Relaxed surfaces of PbO2 (Pa-3)

Miller indices refer to the conventional cell with roughly a = 5.4 Å. A slab's termination, or an adsorbate's site, needn't be the most stable one. Unless it was free, the lattice is the bulk crystal's, which may come from another functional.

A (100) slab (16 O and 8 Pb atoms), relaxed in r2SCAN with the first 10 atoms held:
24
Lattice="5.3667 0 0 0 5.3667 0 0 0 25.1533" pbc="T T F"
Pb 2.683 0 10.769
Pb 0 2.683 10.769
O 4.491 0.875 11.644
O 3.559 3.559 11.644
O 1.808 0.875 12.577
O 0.875 3.559 12.577
Pb 0 0 13.452
Pb 2.683 2.683 13.452
O 4.491 1.808 14.327
O 3.559 4.491 14.327
O 1.301 3.433 6.966
Pb 0.2 0.099 7.961
Pb 2.614 2.967 8.364
O 3.618 4.796 8.906
O 4.37 2.06 8.952
O 1.566 1.527 9.713
O 1.098 4.23 9.771
O 1.9 1.981 15.345
O 0.84 4.623 15.313
Pb 2.667 0.056 16.13
Pb 5.26 2.851 16.1
O 3.775 3.956 17.157
O 0.218 1.159 17.643
O 1.46 0.916 17.951

A (111) slab (32 O and 16 Pb atoms), relaxed in r2SCAN:
48
Lattice="7.5896 0 0 3.7948 6.5728 0 0 0 25.8031" pbc="T T F"
O 5.071 0.742 7.132
O 1.902 1.811 7.132
O 4.412 4.02 7.132
O 7.59 4.382 7.8
Pb 3.795 2.191 8.039
O 0 0 8.244
Pb 7.821 2.215 8.328
Pb 5.598 5.265 8.328
Pb 9.35 5.665 8.328
O 3.184 0.193 9.197
O 5.83 2.661 9.197
O 2.37 3.718 9.197
O 8.332 1.778 10.381
O 4.963 5.04 10.381
O 9.473 6.327 10.381
O 7.59 4.382 11.172
O 3.795 2.191 11.266
Pb 5.735 3.214 11.323
Pb 9.528 3.36 11.323
Pb 7.505 6.572 11.323
Pb 0 0 11.407
O 1.887 0.31 12.46
O 6.378 1.48 12.46
O 3.119 4.783 12.46
O 8.802 2.902 13.343
O 5.702 4.072 13.343
O 8.265 6.171 13.343
Pb 7.59 4.382 14.396
Pb 5.651 1.022 14.48
Pb 1.854 1.168 14.48
O 3.795 2.191 14.537
Pb 3.879 4.383 14.48
O 0 0 14.631
O 6.847 2.604 15.422
O 9.501 4.628 15.422
O 6.421 5.914 15.422
O 5.22 0.663 16.606
O 1.759 1.721 16.606
O 4.405 4.189 16.606
Pb 7.359 2.167 17.475
Pb 9.624 5.289 17.475
Pb 5.787 5.69 17.475
O 7.59 4.382 17.559
Pb 3.795 2.191 17.764
O 0 0 18.003
O 3.178 0.361 18.671
O 5.688 2.571 18.671
O 2.519 3.64 18.671
